Relaxed structures from a DFT study of the reaction O-Ti(OiPr)3* + O3 → O-Ti(OiPr)2(OCMe2-OOOH)* (oxidant's insertion; following O-H* + Ti(OiPr)4 → O-Ti(OiPr)3* + iPrOH; the grafted Ti is bonded to one O and one OH of the surface) on hydroxylated anatase TiO2(001), with 4.7 terminal OH per nm²

They can include metastable forms and reference structures, such as a clean host or a free molecule. Learned potentials proposed many of the starting structures, and made any amorphous part.

A slab (C9H32O84Ti37), relaxed in r2SCAN+rVV10 with the first 63 atoms held:
162
Lattice="11.3252 0 0 0 11.3252 0 0 0 30" pbc="T T F"
H 8.209 0.358 6
H 1.219 0.565 6.51
H 5.074 3.08 6.616
O 7.602 0.597 6.709
H 11.316 2.146 6.725
O 0.296 0.587 6.818
O 3.492 0.589 6.821
H 3.692 1.567 6.768
H 7.426 2.144 6.76
O 11.254 3.138 6.788
O 4.137 3.077 6.883
O 7.269 3.125 6.881
O 0.017 5.879 7.621
O 3.733 5.895 7.627
O 7.56 5.909 7.598
O 11.28 9.149 7.622
O 3.805 9.166 7.598
O 7.571 9.197 7.658
Ti 11.31 4.165 8.206
Ti 3.755 10.856 8.22
Ti 7.536 10.867 8.233
Ti 3.772 4.221 8.28
Ti 7.527 4.213 8.252
Ti 11.322 10.812 8.269
Ti -0.001 7.499 8.414
Ti 3.772 7.538 8.405
Ti 7.549 7.511 8.417
O 9.453 11.131 8.65
O 5.666 11.151 8.643
O 1.91 3.917 8.657
O 9.411 4.004 8.693
O 5.644 4.198 8.778
O 5.663 7.532 8.775
O 9.434 7.519 8.785
O 1.884 7.566 8.78
O 1.871 10.9 8.752
O 3.765 3.738 10.233
O 7.541 3.722 10.218
O 11.323 3.737 10.187
O 7.551 11.246 10.197
O 11.315 11.25 10.237
O 3.781 11.277 10.204
O 3.774 7.502 10.328
O 7.546 7.479 10.333
O 11.324 7.494 10.337
Ti 1.874 3.714 10.639
Ti 9.431 3.734 10.633
Ti 5.655 11.305 10.639
Ti 9.438 11.298 10.65
Ti 5.659 3.75 10.664
Ti 1.887 7.501 10.727
Ti 5.658 7.518 10.728
Ti 9.437 7.51 10.728
Ti 1.89 11.271 10.658
O 1.876 1.839 11.058
O 5.665 1.846 11.06
O 9.434 1.844 11.06
O 1.883 5.615 11.093
O 5.657 5.632 11.125
O 9.435 5.617 11.103
O 1.894 9.389 11.119
O 5.66 9.404 11.093
O 9.427 9.398 11.096
O 5.647 11.283 12.603
O 9.436 11.297 12.641
O 1.846 3.722 12.659
O 5.678 3.727 12.685
O 9.436 3.734 12.683
O 1.908 7.498 12.703
O 5.637 7.515 12.705
O 9.419 7.527 12.661
O 1.903 11.29 12.652
Ti 5.642 9.41 13.043
Ti 9.439 9.422 13.034
Ti 1.875 1.843 13.105
Ti 5.659 1.826 13.07
Ti 9.452 1.87 13.101
Ti 1.872 5.578 13.103
Ti 5.651 5.584 13.118
Ti 9.415 5.619 13.084
Ti 1.913 9.404 13.057
O 0.006 9.423 13.434
O 7.543 9.424 13.441
O 7.561 1.821 13.504
O 11.314 1.827 13.536
O 3.777 1.888 13.501
O 3.756 5.585 13.545
O 7.53 5.625 13.54
O 11.312 5.658 13.508
O 3.78 9.435 13.485
O 5.676 1.395 14.95
O 1.9 1.659 15.045
O 9.429 6.067 14.97
O 1.897 9.42 15.003
O 5.656 9.439 15
O 9.441 9.356 14.988
O 9.413 1.709 15.099
O 1.83 5.672 15.113
O 5.66 5.697 15.121
Ti 0.01 9.425 15.348
Ti 3.786 9.408 15.439
Ti 7.553 9.39 15.353
Ti 3.794 1.441 15.467
Ti 7.547 1.378 15.452
Ti 3.764 5.942 15.512
Ti 7.552 6.06 15.508
Ti 11.301 6.088 15.46
Ti 0.009 1.454 15.554
O 3.705 7.629 15.976
O 0.071 7.75 16.113
O 7.483 7.747 16.141
O 7.605 11.041 16.134
O 3.694 11.103 16.116
O 11.308 11.055 16.139
O 7.138 2.538 16.836
O 0.108 2.494 16.942
O 4.111 2.504 16.858
H 7.639 4.014 16.94
O 7.924 4.975 16.89
O 10.788 5.004 16.888
H 6.18 2.557 17.034
H 3.964 3.5 16.979
H 9.809 4.918 16.966
O 3.697 4.968 17.058
O 4.852 9.316 17.587
H 2.896 5.01 17.669
O 2.731 9.237 17.959
H 2.039 0.958 18.134
H 1.809 7.112 18.107
Ti 0.338 3.705 18.386
O 3.904 9.259 18.443
O 1.584 5.129 18.544
H 8.714 1.773 18.767
H 10.772 6.763 18.813
C 1.585 6.479 18.989
H -0.001 0.119 19.181
C 1.873 1.185 19.197
O 1.291 2.468 19.278
O 10.164 3.911 19.304
H 3.848 1.986 19.492
C 0.241 6.906 19.545
H 3.677 6.406 19.557
H 8.186 4.031 19.69
C 0.914 0.156 19.774
H 3.722 0.251 19.802
C 8.823 1.983 19.831
H 0.276 7.964 19.814
H 1.37 10.49 19.761
C 3.212 1.21 19.914
C 2.709 6.651 19.999
C 9.05 3.465 20.062
H 9.664 1.411 20.226
H 7.912 1.658 20.337
H 0.001 6.325 20.439
H 2.738 7.678 20.367
H 0.663 0.413 20.806
H 2.539 5.985 20.847
H 3.068 1.401 20.979
C 9.288 3.796 21.524
H 9.445 4.867 21.658
H 10.171 3.264 21.886
H 8.429 3.494 22.125

A slab (C9H32O84Ti37), relaxed in r2SCAN+rVV10 with the first 63 atoms held:
162
Lattice="11.3252 0 0 0 11.3252 0 0 0 30" pbc="T T F"
H 8.209 0.358 6
H 1.219 0.565 6.51
H 5.074 3.08 6.616
O 7.602 0.597 6.709
H 11.316 2.146 6.725
O 0.296 0.587 6.818
O 3.492 0.589 6.821
H 3.692 1.567 6.768
H 7.426 2.144 6.76
O 11.254 3.138 6.788
O 4.137 3.077 6.883
O 7.269 3.125 6.881
O 0.017 5.879 7.621
O 3.733 5.895 7.627
O 7.56 5.909 7.598
O 11.28 9.149 7.622
O 3.805 9.166 7.598
O 7.571 9.197 7.658
Ti 11.31 4.165 8.206
Ti 3.755 10.856 8.22
Ti 7.536 10.867 8.233
Ti 3.772 4.221 8.28
Ti 7.527 4.213 8.252
Ti 11.322 10.812 8.269
Ti -0.001 7.499 8.414
Ti 3.772 7.538 8.405
Ti 7.549 7.511 8.417
O 9.453 11.131 8.65
O 5.666 11.151 8.643
O 1.91 3.917 8.657
O 9.411 4.004 8.693
O 5.644 4.198 8.778
O 5.663 7.532 8.775
O 9.434 7.519 8.785
O 1.884 7.566 8.78
O 1.871 10.9 8.752
O 3.765 3.738 10.233
O 7.541 3.722 10.218
O 11.323 3.737 10.187
O 7.551 11.246 10.197
O 11.315 11.25 10.237
O 3.781 11.277 10.204
O 3.774 7.502 10.328
O 7.546 7.479 10.333
O 11.324 7.494 10.337
Ti 1.874 3.714 10.639
Ti 9.431 3.734 10.633
Ti 5.655 11.305 10.639
Ti 9.438 11.298 10.65
Ti 5.659 3.75 10.664
Ti 1.887 7.501 10.727
Ti 5.658 7.518 10.728
Ti 9.437 7.51 10.728
Ti 1.89 11.271 10.658
O 1.876 1.839 11.058
O 5.665 1.846 11.06
O 9.434 1.844 11.06
O 1.883 5.615 11.093
O 5.657 5.632 11.125
O 9.435 5.617 11.103
O 1.894 9.389 11.119
O 5.66 9.404 11.093
O 9.427 9.398 11.096
O 5.652 11.284 12.606
O 9.438 11.297 12.644
O 1.843 3.721 12.659
O 5.681 3.725 12.685
O 9.439 3.734 12.683
O 1.907 7.497 12.704
O 5.638 7.515 12.705
O 9.42 7.528 12.659
O 1.905 11.29 12.652
Ti 5.642 9.41 13.044
Ti 9.439 9.422 13.034
Ti 1.879 1.842 13.105
Ti 5.664 1.827 13.075
Ti 9.458 1.87 13.105
Ti 1.869 5.576 13.101
Ti 5.649 5.583 13.114
Ti 9.414 5.62 13.081
Ti 1.915 9.403 13.058
O 0.007 9.422 13.434
O 7.544 9.417 13.44
O 7.568 1.817 13.512
O 11.317 1.823 13.543
O 3.781 1.885 13.501
O 3.753 5.578 13.538
O 7.528 5.625 13.533
O 11.309 5.658 13.505
O 3.781 9.435 13.485
O 5.681 1.421 14.96
O 1.904 1.668 15.044
O 9.424 6.085 14.961
O 1.898 9.423 15.003
O 5.656 9.443 15
O 9.443 9.356 14.989
O 9.422 1.731 15.114
O 1.825 5.664 15.109
O 5.658 5.7 15.114
Ti 0.013 9.425 15.346
Ti 3.788 9.405 15.442
Ti 7.555 9.391 15.352
Ti 3.795 1.442 15.472
Ti 7.556 1.387 15.462
Ti 3.762 5.936 15.501
Ti 7.548 6.065 15.499
Ti 11.295 6.086 15.456
Ti 0.021 1.461 15.566
O 3.697 7.621 15.962
O 0.074 7.747 16.111
O 7.479 7.75 16.14
O 7.609 11.046 16.127
O 3.692 11.104 16.11
O 11.31 11.06 16.132
O 4.093 2.486 16.885
O 7.153 2.526 16.867
H 7.639 4.011 16.945
H 9.769 4.916 16.947
O 7.917 4.972 16.87
O 10.751 4.998 16.869
O 0.165 2.48 16.975
H 3.958 3.486 16.984
O 3.701 4.959 17.048
H 6.197 2.54 17.07
H 2.885 5.018 17.636
O 4.831 9.296 17.569
O 2.713 9.19 17.973
H 1.83 7.165 18.104
Ti 0.297 3.732 18.376
O 3.892 9.218 18.441
H 2.701 0.705 18.511
O 1.55 5.175 18.465
H 8.849 1.589 18.682
H 10.768 6.844 18.73
C 1.568 6.502 18.957
O 10.04 3.901 19.188
H 1.23 0.069 19.264
C 2.2 0.526 19.464
O 1.173 2.679 19.512
H 3.842 2.737 19.476
C 0.218 6.94 19.49
H 3.639 6.34 19.582
C 9.187 1.704 19.712
H 10.182 1.264 19.811
H 0.268 7.984 19.804
H 8.216 3.598 19.993
C 2.67 6.625 19.998
C 9.223 3.173 20.098
H 2.8 11.154 20.054
C 2.039 1.833 20.222
H 8.498 1.16 20.361
C 3.369 2.538 20.44
H 11.262 6.33 20.352
H 2.731 7.649 20.371
H 2.448 5.964 20.839
H 4.036 1.911 21.034
H 3.221 3.484 20.962
H 1.568 1.633 21.196
C 9.725 3.395 21.514
H 10.74 3.005 21.612
H 9.733 4.458 21.756
H 9.082 2.881 22.231

A slab (C9H32O84Ti37), relaxed in r2SCAN+rVV10 with the first 63 atoms held:
162
Lattice="11.3252 0 0 0 11.3252 0 0 0 30" pbc="T T F"
H 8.209 0.358 6
H 1.219 0.565 6.51
H 5.074 3.08 6.616
O 7.602 0.597 6.709
H 11.316 2.146 6.725
O 0.296 0.587 6.818
O 3.492 0.589 6.821
H 3.692 1.567 6.768
H 7.426 2.144 6.76
O 11.254 3.138 6.788
O 4.137 3.077 6.883
O 7.269 3.125 6.881
O 0.017 5.879 7.621
O 3.733 5.895 7.627
O 7.56 5.909 7.598
O 11.28 9.149 7.622
O 3.805 9.166 7.598
O 7.571 9.197 7.658
Ti 11.31 4.165 8.206
Ti 3.755 10.856 8.22
Ti 7.536 10.867 8.233
Ti 3.772 4.221 8.28
Ti 7.527 4.213 8.252
Ti 11.322 10.812 8.269
Ti -0.001 7.499 8.414
Ti 3.772 7.538 8.405
Ti 7.549 7.511 8.417
O 9.453 11.131 8.65
O 5.666 11.151 8.643
O 1.91 3.917 8.657
O 9.411 4.004 8.693
O 5.644 4.198 8.778
O 5.663 7.532 8.775
O 9.434 7.519 8.785
O 1.884 7.566 8.78
O 1.871 10.9 8.752
O 3.765 3.738 10.233
O 7.541 3.722 10.218
O 11.323 3.737 10.187
O 7.551 11.246 10.197
O 11.315 11.25 10.237
O 3.781 11.277 10.204
O 3.774 7.502 10.328
O 7.546 7.479 10.333
O 11.324 7.494 10.337
Ti 1.874 3.714 10.639
Ti 9.431 3.734 10.633
Ti 5.655 11.305 10.639
Ti 9.438 11.298 10.65
Ti 5.659 3.75 10.664
Ti 1.887 7.501 10.727
Ti 5.658 7.518 10.728
Ti 9.437 7.51 10.728
Ti 1.89 11.271 10.658
O 1.876 1.839 11.058
O 5.665 1.846 11.06
O 9.434 1.844 11.06
O 1.883 5.615 11.093
O 5.657 5.632 11.125
O 9.435 5.617 11.103
O 1.894 9.389 11.119
O 5.66 9.404 11.093
O 9.427 9.398 11.096
O 1.887 11.289 12.643
O 5.658 11.281 12.605
O 9.442 11.302 12.64
O 1.908 3.722 12.659
O 5.661 3.731 12.693
O 9.416 3.732 12.672
O 1.86 7.5 12.708
O 5.648 7.519 12.696
O 9.442 7.521 12.678
Ti 5.645 9.41 13.037
Ti 9.447 9.421 13.038
Ti 1.913 1.838 13.092
Ti 5.672 1.83 13.068
Ti 9.454 1.87 13.094
Ti 1.876 5.575 13.108
Ti 5.652 5.596 13.12
Ti 9.417 5.608 13.092
Ti 1.847 9.403 13.06
O 3.755 9.424 13.446
O 7.541 9.424 13.435
O 3.801 1.841 13.498
O 7.568 1.821 13.501
O 0.009 1.877 13.519
O 7.524 5.64 13.541
O 11.321 5.599 13.508
O 11.309 9.462 13.479
O 3.759 5.656 13.559
O 5.691 1.406 14.959
O 1.942 1.608 15.018
O 9.43 5.916 14.996
O 5.647 9.396 14.995
O 9.43 9.395 14.984
O 1.863 9.454 15.01
O 9.424 1.731 15.092
O 1.854 5.632 15.125
O 5.651 5.756 15.122
Ti 7.532 9.393 15.345
Ti 3.742 9.393 15.354
Ti 11.287 9.46 15.442
Ti 3.814 1.367 15.478
Ti 7.564 1.386 15.454
Ti 0.043 1.536 15.496
Ti 3.77 6.012 15.528
Ti 11.312 5.999 15.471
Ti 7.553 6.053 15.527
O 0.113 7.672 15.927
O 3.701 7.703 16.098
O 7.535 7.747 16.128
O 7.597 11.046 16.123
O 0.033 11.171 16.095
O 3.772 11.016 16.167
O 0.221 2.694 16.801
O 4.07 2.457 16.854
O 7.181 2.53 16.858
H 3.951 3.46 16.927
H 7.632 4.047 17.005
O 3.746 4.956 17.017
O 7.831 5.025 16.964
H 6.23 2.536 17.078
O 10.781 5.189 17.101
H 9.81 5.068 17.171
O 10.157 9.386 17.487
H 2.965 5.04 17.647
O 0.888 9.193 18.147
H 1.312 7.163 18.199
H 9.164 1.385 18.337
Ti 0.382 3.721 18.349
O 10.99 9.332 18.473
H 3.078 0.7 18.56
O 1.657 5.171 18.554
H 3.684 6.843 18.856
C 1.553 6.481 19.054
O 10.138 3.699 19.213
O 1.35 2.592 19.333
H 10.504 1.012 19.441
C 9.476 1.377 19.382
H 4.008 2.943 19.353
H 1.698 11.309 19.409
C 2.607 0.573 19.535
H 10.79 6.36 19.629
C 2.897 6.936 19.605
H 8.825 0.686 19.923
H 8.338 3.116 19.913
H 2.832 7.982 19.908
C 9.378 2.771 19.98
C 2.285 1.927 20.145
C 0.433 6.601 20.071
H 3.291 0.021 20.184
C 3.521 2.797 20.318
H 3.167 6.33 20.474
H 0.394 7.612 20.478
H 3.249 3.771 20.725
H 0.616 5.908 20.898
H 4.226 2.316 20.998
H 1.811 1.778 21.127
C 9.839 2.821 21.426
H 10.881 2.499 21.493
H 9.762 3.836 21.817
H 9.23 2.161 22.045

A slab (C9H32O84Ti37), relaxed in r2SCAN+rVV10 with the first 63 atoms held:
162
Lattice="11.3252 0 0 0 11.3252 0 0 0 30" pbc="T T F"
H 8.209 0.358 6
H 1.219 0.565 6.51
H 5.074 3.08 6.616
O 7.602 0.597 6.709
H 11.316 2.146 6.725
O 0.296 0.587 6.818
O 3.492 0.589 6.821
H 3.692 1.567 6.768
H 7.426 2.144 6.76
O 11.254 3.138 6.788
O 4.137 3.077 6.883
O 7.269 3.125 6.881
O 0.017 5.879 7.621
O 3.733 5.895 7.627
O 7.56 5.909 7.598
O 11.28 9.149 7.622
O 3.805 9.166 7.598
O 7.571 9.197 7.658
Ti 11.31 4.165 8.206
Ti 3.755 10.856 8.22
Ti 7.536 10.867 8.233
Ti 3.772 4.221 8.28
Ti 7.527 4.213 8.252
Ti 11.322 10.812 8.269
Ti -0.001 7.499 8.414
Ti 3.772 7.538 8.405
Ti 7.549 7.511 8.417
O 9.453 11.131 8.65
O 5.666 11.151 8.643
O 1.91 3.917 8.657
O 9.411 4.004 8.693
O 5.644 4.198 8.778
O 5.663 7.532 8.775
O 9.434 7.519 8.785
O 1.884 7.566 8.78
O 1.871 10.9 8.752
O 3.765 3.738 10.233
O 7.541 3.722 10.218
O 11.323 3.737 10.187
O 7.551 11.246 10.197
O 11.315 11.25 10.237
O 3.781 11.277 10.204
O 3.774 7.502 10.328
O 7.546 7.479 10.333
O 11.324 7.494 10.337
Ti 1.874 3.714 10.639
Ti 9.431 3.734 10.633
Ti 5.655 11.305 10.639
Ti 9.438 11.298 10.65
Ti 5.659 3.75 10.664
Ti 1.887 7.501 10.727
Ti 5.658 7.518 10.728
Ti 9.437 7.51 10.728
Ti 1.89 11.271 10.658
O 1.876 1.839 11.058
O 5.665 1.846 11.06
O 9.434 1.844 11.06
O 1.883 5.615 11.093
O 5.657 5.632 11.125
O 9.435 5.617 11.103
O 1.894 9.389 11.119
O 5.66 9.404 11.093
O 9.427 9.398 11.096
O 1.896 11.289 12.643
O 5.653 11.282 12.599
O 9.435 11.301 12.639
O 1.881 3.725 12.671
O 5.657 3.731 12.693
O 9.433 3.735 12.68
O 1.886 7.499 12.698
O 5.65 7.514 12.698
O 9.425 7.522 12.668
Ti 1.885 9.405 13.044
Ti 5.655 9.41 13.034
Ti 9.431 9.422 13.03
Ti 1.888 1.838 13.108
Ti 5.662 1.828 13.072
Ti 9.454 1.869 13.104
Ti 1.876 5.583 13.113
Ti 5.65 5.591 13.128
Ti 9.422 5.613 13.093
O 3.772 9.432 13.441
O 7.542 9.428 13.432
O 11.32 9.443 13.426
O 7.557 1.838 13.506
O 0 1.859 13.539
O 3.785 1.863 13.518
O 11.319 5.635 13.526
O 3.757 5.628 13.576
O 7.531 5.619 13.554
O 5.681 1.341 14.947
O 1.917 1.538 15.034
O 9.436 6.022 14.991
O 1.882 9.409 14.99
O 5.658 9.395 14.988
O 9.432 9.366 14.977
O 9.414 1.67 15.086
O 1.84 5.766 15.125
O 5.656 5.77 15.128
Ti 11.317 9.438 15.349
Ti 3.77 9.386 15.364
Ti 7.545 9.381 15.355
Ti 3.805 1.349 15.475
Ti 0.017 1.444 15.542
Ti 7.548 1.357 15.45
Ti 3.769 6.027 15.548
Ti 7.557 6.062 15.525
Ti 11.301 6.099 15.486
O 3.742 7.717 16.134
O 0.027 7.77 16.113
O 7.595 11.022 16.141
O 7.515 7.746 16.158
O 3.765 10.994 16.186
O 11.293 11.048 16.163
O 4.076 2.468 16.815
O 7.157 2.529 16.82
O 0.145 2.539 16.869
H 3.95 3.469 16.915
H 7.648 4.016 16.949
O 7.877 4.99 16.925
O 3.699 4.952 17.001
O 10.861 5.055 16.967
H 6.215 2.544 17.075
H 9.892 4.952 17.078
H 2.92 4.991 17.674
H 2.131 0.925 17.913
H 1.523 7.015 17.904
Ti 0.474 3.667 18.388
O 1.718 5.084 18.586
H 0.04 0.098 18.899
C 1.599 6.491 18.867
H 3.744 6.777 18.947
C 1.966 1.069 18.988
H 8.334 2.19 19.05
O 6.078 3.978 19.145
O 5.883 5.229 19.095
O 1.431 2.37 19.159
H 10.777 6.49 19.166
H 1.384 10.351 19.308
H 3.967 1.768 19.358
O 10.336 3.85 19.373
C 0.97 0.026 19.464
H 3.766 0.017 19.521
C 2.867 6.946 19.571
C 3.297 0.985 19.711
O 6.714 5.968 19.69
C 0.36 6.792 19.686
H 2.81 8.014 19.79
H 9.625 1.278 19.859
H 0.304 7.864 19.883
C 8.868 2.053 19.991
C 9.52 3.351 20.428
H 0.759 0.151 20.528
H 2.989 6.404 20.511
H 8.745 4.111 20.585
H 0.404 6.267 20.644
H 8.154 1.717 20.746
H 3.151 1.099 20.788
H 11.16 2.477 21.514
C 10.356 3.196 21.686
H 10.798 4.15 21.975
H 9.735 2.838 22.509

A slab (C9H32O81Ti37), relaxed in r2SCAN+rVV10 with the first 63 atoms held:
159
Lattice="11.3252 0 0 0 11.3252 0 0 0 30" pbc="T T F"
H 8.209 0.358 6
H 1.219 0.565 6.51
H 5.074 3.08 6.616
O 7.602 0.597 6.709
H 11.316 2.146 6.725
O 0.296 0.587 6.818
O 3.492 0.589 6.821
H 3.692 1.567 6.768
H 7.426 2.144 6.76
O 11.254 3.138 6.788
O 4.137 3.077 6.883
O 7.269 3.125 6.881
O 0.017 5.879 7.621
O 3.733 5.895 7.627
O 7.56 5.909 7.598
O 11.28 9.149 7.622
O 3.805 9.166 7.598
O 7.571 9.197 7.658
Ti 11.31 4.165 8.206
Ti 3.755 10.856 8.22
Ti 7.536 10.867 8.233
Ti 3.772 4.221 8.28
Ti 7.527 4.213 8.252
Ti 11.322 10.812 8.269
Ti -0.001 7.499 8.414
Ti 3.772 7.538 8.405
Ti 7.549 7.511 8.417
O 9.453 11.131 8.65
O 5.666 11.151 8.643
O 1.91 3.917 8.657
O 9.411 4.004 8.693
O 5.644 4.198 8.778
O 5.663 7.532 8.775
O 9.434 7.519 8.785
O 1.884 7.566 8.78
O 1.871 10.9 8.752
O 3.765 3.738 10.233
O 7.541 3.722 10.218
O 11.323 3.737 10.187
O 7.551 11.246 10.197
O 11.315 11.25 10.237
O 3.781 11.277 10.204
O 3.774 7.502 10.328
O 7.546 7.479 10.333
O 11.324 7.494 10.337
Ti 1.874 3.714 10.639
Ti 9.431 3.734 10.633
Ti 5.655 11.305 10.639
Ti 9.438 11.298 10.65
Ti 5.659 3.75 10.664
Ti 1.887 7.501 10.727
Ti 5.658 7.518 10.728
Ti 9.437 7.51 10.728
Ti 1.89 11.271 10.658
O 1.876 1.839 11.058
O 5.665 1.846 11.06
O 9.434 1.844 11.06
O 1.883 5.615 11.093
O 5.657 5.632 11.125
O 9.435 5.617 11.103
O 1.894 9.389 11.119
O 5.66 9.404 11.093
O 9.427 9.398 11.096
O 1.898 11.289 12.643
O 5.652 11.284 12.604
O 9.436 11.302 12.64
O 1.881 3.723 12.672
O 5.657 3.729 12.693
O 9.434 3.733 12.68
O 1.883 7.498 12.698
O 5.654 7.514 12.697
O 9.426 7.522 12.666
Ti 1.885 9.404 13.042
Ti 5.656 9.41 13.032
Ti 9.432 9.422 13.029
Ti 1.89 1.837 13.107
Ti 5.66 1.83 13.076
Ti 9.453 1.871 13.104
Ti 1.875 5.583 13.113
Ti 5.652 5.592 13.126
Ti 9.422 5.614 13.092
O 3.772 9.42 13.437
O 7.543 9.424 13.43
O 11.321 9.437 13.425
O 7.558 1.832 13.511
O 0 1.853 13.54
O 3.784 1.859 13.523
O 11.318 5.63 13.526
O 3.758 5.626 13.572
O 7.533 5.613 13.552
O 5.679 1.375 14.96
O 1.917 1.534 15.034
O 9.435 6.046 14.984
O 1.883 9.417 14.99
O 5.658 9.401 14.986
O 9.433 9.37 14.976
O 9.415 1.689 15.095
O 1.84 5.775 15.121
O 5.658 5.784 15.12
Ti 11.317 9.437 15.349
Ti 3.77 9.382 15.36
Ti 7.546 9.386 15.352
Ti 3.801 1.346 15.487
Ti 0.018 1.445 15.539
Ti 7.551 1.37 15.459
Ti 3.772 6.028 15.538
Ti 7.557 6.069 15.523
Ti 11.299 6.104 15.485
O 3.742 7.72 16.133
O 0.032 7.774 16.119
O 7.596 11.032 16.138
O 7.515 7.758 16.158
O 3.771 10.994 16.182
O 11.288 11.053 16.156
O 4.053 2.438 16.862
O 0.179 2.535 16.872
O 7.163 2.522 16.853
H 3.944 3.443 16.914
O 7.88 4.99 16.909
H 7.634 4.021 16.963
O 3.706 4.933 16.973
O 10.846 5.053 16.952
H 6.217 2.523 17.087
H 9.876 4.95 17.062
H 2.912 4.964 17.63
H 1.631 7.016 17.903
H 1.697 0.155 18.043
Ti 0.445 3.655 18.388
O 1.709 5.06 18.529
H 8.847 1.644 18.744
C 1.647 6.46 18.851
H 3.802 6.594 19.042
C 1.874 0.111 19.117
H 10.817 6.548 19.07
H 3.248 1.756 19.156
O 1.347 2.441 19.317
O 10.231 3.84 19.274
H 2.651 10.692 19.306
C 0.392 6.792 19.633
C 2.906 6.829 19.618
H 0.952 11.116 19.609
C 2.313 1.465 19.65
H 10.208 1.185 19.789
C 9.242 1.695 19.759
H 2.909 7.9 19.833
H 0.376 7.86 19.86
C 9.402 3.14 20.196
H 8.427 3.642 20.153
H 8.551 1.172 20.424
H 0.377 6.238 20.575
H 2.941 6.283 20.563
C 2.511 1.461 21.156
H 3.3 0.758 21.429
H 2.792 2.454 21.508
H 10.973 2.815 21.626
C 9.983 3.274 21.592
H 1.59 1.158 21.659
H 10.074 4.324 21.87
H 9.342 2.776 22.322

A slab (C9H32O84Ti37), relaxed in r2SCAN+rVV10 with the first 63 atoms held:
162
Lattice="11.3252 0 0 0 11.3252 0 0 0 30" pbc="T T F"
H 8.209 0.358 6
H 1.219 0.565 6.51
H 5.074 3.08 6.616
O 7.602 0.597 6.709
H 11.316 2.146 6.725
O 0.296 0.587 6.818
O 3.492 0.589 6.821
H 3.692 1.567 6.768
H 7.426 2.144 6.76
O 11.254 3.138 6.788
O 4.137 3.077 6.883
O 7.269 3.125 6.881
O 0.017 5.879 7.621
O 3.733 5.895 7.627
O 7.56 5.909 7.598
O 11.28 9.149 7.622
O 3.805 9.166 7.598
O 7.571 9.197 7.658
Ti 11.31 4.165 8.206
Ti 3.755 10.856 8.22
Ti 7.536 10.867 8.233
Ti 3.772 4.221 8.28
Ti 7.527 4.213 8.252
Ti 11.322 10.812 8.269
Ti -0.001 7.499 8.414
Ti 3.772 7.538 8.405
Ti 7.549 7.511 8.417
O 9.453 11.131 8.65
O 5.666 11.151 8.643
O 1.91 3.917 8.657
O 9.411 4.004 8.693
O 5.644 4.198 8.778
O 5.663 7.532 8.775
O 9.434 7.519 8.785
O 1.884 7.566 8.78
O 1.871 10.9 8.752
O 3.765 3.738 10.233
O 7.541 3.722 10.218
O 11.323 3.737 10.187
O 7.551 11.246 10.197
O 11.315 11.25 10.237
O 3.781 11.277 10.204
O 3.774 7.502 10.328
O 7.546 7.479 10.333
O 11.324 7.494 10.337
Ti 1.874 3.714 10.639
Ti 9.431 3.734 10.633
Ti 5.655 11.305 10.639
Ti 9.438 11.298 10.65
Ti 5.659 3.75 10.664
Ti 1.887 7.501 10.727
Ti 5.658 7.518 10.728
Ti 9.437 7.51 10.728
Ti 1.89 11.271 10.658
O 1.876 1.839 11.058
O 5.665 1.846 11.06
O 9.434 1.844 11.06
O 1.883 5.615 11.093
O 5.657 5.632 11.125
O 9.435 5.617 11.103
O 1.894 9.389 11.119
O 5.66 9.404 11.093
O 9.427 9.398 11.096
O 1.894 11.289 12.644
O 5.656 11.283 12.601
O 9.435 11.301 12.641
O 1.88 3.724 12.672
O 5.655 3.729 12.693
O 9.436 3.734 12.681
O 1.886 7.498 12.698
O 5.652 7.514 12.698
O 9.426 7.523 12.663
Ti 1.885 9.405 13.044
Ti 5.656 9.409 13.034
Ti 9.433 9.423 13.031
Ti 1.89 1.838 13.109
Ti 5.661 1.827 13.075
Ti 9.452 1.871 13.104
Ti 1.877 5.583 13.114
Ti 5.651 5.59 13.125
Ti 9.424 5.616 13.09
O 3.773 9.427 13.439
O 7.544 9.422 13.433
O 11.32 9.434 13.429
O 7.557 1.837 13.511
O 3.784 1.858 13.521
O 11.324 1.852 13.541
O 7.533 5.612 13.549
O 11.319 5.633 13.529
O 3.758 5.628 13.573
O 5.68 1.355 14.954
O 1.915 1.549 15.039
O 9.435 6.069 14.976
O 1.883 9.411 14.99
O 5.658 9.402 14.988
O 9.434 9.357 14.98
O 9.413 1.678 15.091
O 1.841 5.766 15.124
O 5.659 5.776 15.12
Ti 3.771 9.387 15.363
Ti 7.546 9.38 15.356
Ti 11.318 9.428 15.353
Ti 0.014 1.439 15.538
Ti 3.803 1.35 15.486
Ti 7.548 1.362 15.46
Ti 3.772 6.029 15.541
Ti 7.557 6.066 15.514
Ti 11.299 6.101 15.484
O 3.742 7.72 16.129
O 0.044 7.765 16.131
O 7.6 11.025 16.137
O 7.509 7.749 16.16
O 3.762 10.997 16.186
O 11.292 11.046 16.153
O 4.076 2.455 16.84
O 7.151 2.516 16.849
O 0.138 2.525 16.881
H 3.951 3.459 16.918
H 7.632 4 16.932
O 7.91 4.962 16.882
O 10.804 5.028 16.927
O 3.711 4.942 16.984
H 9.828 4.926 17.005
H 6.202 2.518 17.081
H 2.914 4.986 17.631
H 1.979 0.901 17.922
H 1.742 7.093 18.056
Ti 0.441 3.699 18.349
O 1.682 5.093 18.496
H 11.133 0.305 18.915
C 1.83 1.054 18.998
C 1.676 6.462 18.954
H 10.85 6.658 19.056
O 1.437 2.415 19.172
H 8.276 2.268 19.29
H 3.82 6.439 19.259
H 1.022 10.416 19.332
H 3.896 1.53 19.361
O 10.356 3.882 19.395
C 0.725 0.132 19.479
H 7.952 4.848 19.475
H 3.499 11.14 19.543
C 3.143 0.831 19.723
C 0.397 6.784 19.698
C 2.91 6.674 19.812
H 0.426 7.821 20.039
H 2.965 7.715 20.136
C 8.8 2.286 20.246
H 9.564 1.513 20.251
C 9.433 3.649 20.445
H 0.529 0.29 20.543
C 8.426 4.787 20.455
H 0.292 6.136 20.571
H 8.934 5.728 20.663
H 2.861 6.038 20.698
H 3.013 0.969 20.799
H 1.171 2.835 20.864
H 8.09 2.09 21.05
H 7.67 4.611 21.219
O 10.081 3.785 21.695
O 0.97 3.093 21.795
O 10.965 2.648 21.946
